Relaxed surfaces of Sn3O4 (P21/c)

Miller indices refer to the conventional cell with roughly a = 8.1 Å, b = 4.8 Å, c = 5.8 Å, beta = 94.9°. A slab's termination, or an adsorbate's site, needn't be the most stable one. Unless it was free, the lattice is the bulk crystal's, which may come from another functional.

A (100) slab (16 O and 12 Sn atoms), relaxed in r2SCAN+rVV10:
28
Lattice="4.8433 0 0 0 5.7506 0 0 0 27.687" pbc="T T F"
Sn 4.833 1.192 7.137
Sn 2.432 4.068 7.137
O 1.555 2.307 7.912
O 0.867 5.182 7.912
O 3.888 0.949 8.995
O 3.377 3.824 8.995
Sn 2.421 2.173 9.783
Sn 0 5.048 9.783
O 1.464 0.523 10.569
O 0.957 3.399 10.569
O 3.298 2.029 11.657
O 3.967 4.905 11.657
Sn 2.413 0.278 12.431
Sn 0.008 3.153 12.431
Sn 4.835 0.53 15.256
Sn 2.43 3.405 15.256
O 1.546 1.653 16.03
O 0.876 4.529 16.03
O 3.886 0.284 17.118
O 3.379 3.16 17.118
Sn 2.422 1.51 17.904
Sn 0 4.385 17.904
O 0.956 2.734 18.692
O 1.466 5.609 18.692
O 3.288 1.376 19.775
O 3.977 4.251 19.775
Sn 0.011 2.49 20.55
Sn 2.411 5.366 20.55

A (100) slab with CO added as an adsorbate (1 C, 33 O and 24 Sn atoms), relaxed in r2SCAN+rVV10 with the first 28 atoms held:
58
Lattice="4.8433 5.7506 0 -4.8433 5.7506 0 0 0 27.687" pbc="T T F"
Sn -0.011 1.192 5.887
Sn -2.411 4.068 5.887
Sn 2.432 4.068 5.887
Sn -0.011 6.943 5.887
O 1.555 2.307 6.662
O -3.977 5.182 6.662
O 0.867 5.182 6.662
O 1.555 8.058 6.662
O -1.466 3.824 7.745
O -0.956 6.7 7.745
O 3.888 6.7 7.745
O -1.466 9.575 7.745
Sn 0 5.048 8.533
Sn -2.422 7.923 8.533
Sn 2.421 7.923 8.533
Sn 0 10.799 8.533
O 0.957 3.399 9.319
O -3.379 6.274 9.319
O 1.464 6.274 9.319
O 0.957 9.149 9.319
O -1.546 2.029 10.407
O -0.876 4.905 10.407
O 3.967 4.905 10.407
O -1.546 7.78 10.407
Sn 0.008 3.153 11.181
Sn -2.43 6.028 11.181
Sn 2.413 6.028 11.181
Sn 0.008 8.904 11.181
Sn -0.005 0.504 14.011
Sn -2.414 3.381 14.006
Sn 2.431 3.382 14.012
Sn -0.011 6.254 14.005
O 0.874 4.504 14.782
O -3.298 7.382 14.788
O 1.548 7.375 14.775
O 0.88 10.256 14.788
O -1.46 3.128 15.865
O -0.961 6.008 15.868
O 3.886 6.006 15.871
O -1.467 8.889 15.876
Sn 2.42 7.232 16.65
Sn -0.005 4.359 16.655
Sn -2.419 7.238 16.66
Sn 0.002 10.111 16.662
O 1.463 5.58 17.441
O 0.958 8.458 17.43
O 0.956 2.712 17.451
O -3.38 5.59 17.454
O -0.877 4.224 18.526
O -1.542 7.101 18.524
O 3.285 7.092 18.522
O -0.858 9.97 18.54
Sn -0.004 2.463 19.298
Sn 2.409 5.33 19.297
Sn -2.427 5.358 19.311
Sn 0.029 8.206 19.303
C -2.245 8.394 21.756
O -2.524 8.489 22.845

A (100) slab (32 O and 24 Sn atoms), relaxed in HSE06+D4 with the first 28 atoms held:
56
Lattice="4.8433 5.7506 0 -4.8433 5.7506 0 0 0 27.687" pbc="T T F"
Sn -0.011 1.192 5.887
Sn -2.411 4.068 5.887
Sn 2.432 4.068 5.887
Sn -0.011 6.943 5.887
O 1.555 2.307 6.662
O -3.977 5.182 6.662
O 0.867 5.182 6.662
O 1.555 8.058 6.662
O -1.466 3.824 7.745
O -0.956 6.7 7.745
O 3.888 6.7 7.745
O -1.466 9.575 7.745
Sn 0 5.048 8.533
Sn -2.422 7.923 8.533
Sn 2.421 7.923 8.533
Sn 0 10.799 8.533
O 0.957 3.399 9.319
O -3.379 6.274 9.319
O 1.464 6.274 9.319
O 0.957 9.149 9.319
O -1.546 2.029 10.407
O -0.876 4.905 10.407
O 3.967 4.905 10.407
O -1.546 7.78 10.407
Sn 0.008 3.153 11.181
Sn -2.43 6.028 11.181
Sn 2.413 6.028 11.181
Sn 0.008 8.904 11.181
Sn -0.003 0.541 13.929
Sn -2.419 3.416 13.929
Sn 2.424 3.416 13.929
Sn -0.003 6.292 13.929
O 0.87 4.538 14.692
O -3.292 7.414 14.692
O 1.551 7.414 14.692
O 0.87 10.289 14.692
O -1.462 3.165 15.779
O -0.96 6.04 15.779
O 3.884 6.04 15.779
O -1.462 8.916 15.779
Sn -0.001 4.395 16.556
Sn -2.421 7.27 16.556
Sn 2.422 7.27 16.556
Sn -0.001 10.146 16.556
O 0.959 2.749 17.336
O -3.381 5.624 17.336
O 1.463 5.624 17.336
O 0.959 8.499 17.336
O -0.86 4.262 18.422
O -1.562 7.137 18.422
O 3.281 7.137 18.422
O -0.86 10.012 18.422
Sn 0.008 2.498 19.185
Sn -2.429 5.373 19.185
Sn 2.414 5.373 19.185
Sn 0.008 8.249 19.185

A (100) slab with CO added as an adsorbate (1 C, 33 O and 24 Sn atoms), relaxed in HSE06+D4 with the first 28 atoms held:
58
Lattice="4.8433 5.7506 0 -4.8433 5.7506 0 0 0 27.687" pbc="T T F"
Sn -0.011 1.192 5.887
Sn -2.411 4.068 5.887
Sn 2.432 4.068 5.887
Sn -0.011 6.943 5.887
O 1.555 2.307 6.662
O -3.977 5.182 6.662
O 0.867 5.182 6.662
O 1.555 8.058 6.662
O -1.466 3.824 7.745
O -0.956 6.7 7.745
O 3.888 6.7 7.745
O -1.466 9.575 7.745
Sn 0 5.048 8.533
Sn -2.422 7.923 8.533
Sn 2.421 7.923 8.533
Sn 0 10.799 8.533
O 0.957 3.399 9.319
O -3.379 6.274 9.319
O 1.464 6.274 9.319
O 0.957 9.149 9.319
O -1.546 2.029 10.407
O -0.876 4.905 10.407
O 3.967 4.905 10.407
O -1.546 7.78 10.407
Sn 0.008 3.153 11.181
Sn -2.43 6.028 11.181
Sn 2.413 6.028 11.181
Sn 0.008 8.904 11.181
Sn 0 0.519 13.933
Sn -2.418 3.396 13.93
Sn 2.426 3.396 13.934
Sn -0.004 6.27 13.929
O 0.872 4.52 14.696
O -3.293 7.397 14.701
O 1.551 7.392 14.691
O 0.877 10.271 14.701
O -1.458 3.146 15.778
O -0.961 6.025 15.781
O 3.886 6.022 15.783
O -1.462 8.903 15.786
Sn -0.003 4.381 16.559
Sn -2.418 7.259 16.563
Sn 2.422 7.254 16.555
Sn 0.003 10.132 16.565
O 0.961 2.74 17.347
O 1.461 5.61 17.34
O 0.964 8.487 17.332
O -3.382 5.617 17.35
O -0.863 4.253 18.427
O -1.552 7.129 18.425
O 3.279 7.123 18.423
O -0.852 9.999 18.436
Sn -0.001 2.487 19.185
Sn -2.424 5.377 19.196
Sn 2.413 5.356 19.186
Sn 0.023 8.232 19.192
C -2.263 8.42 21.803
O 2.255 2.711 22.877
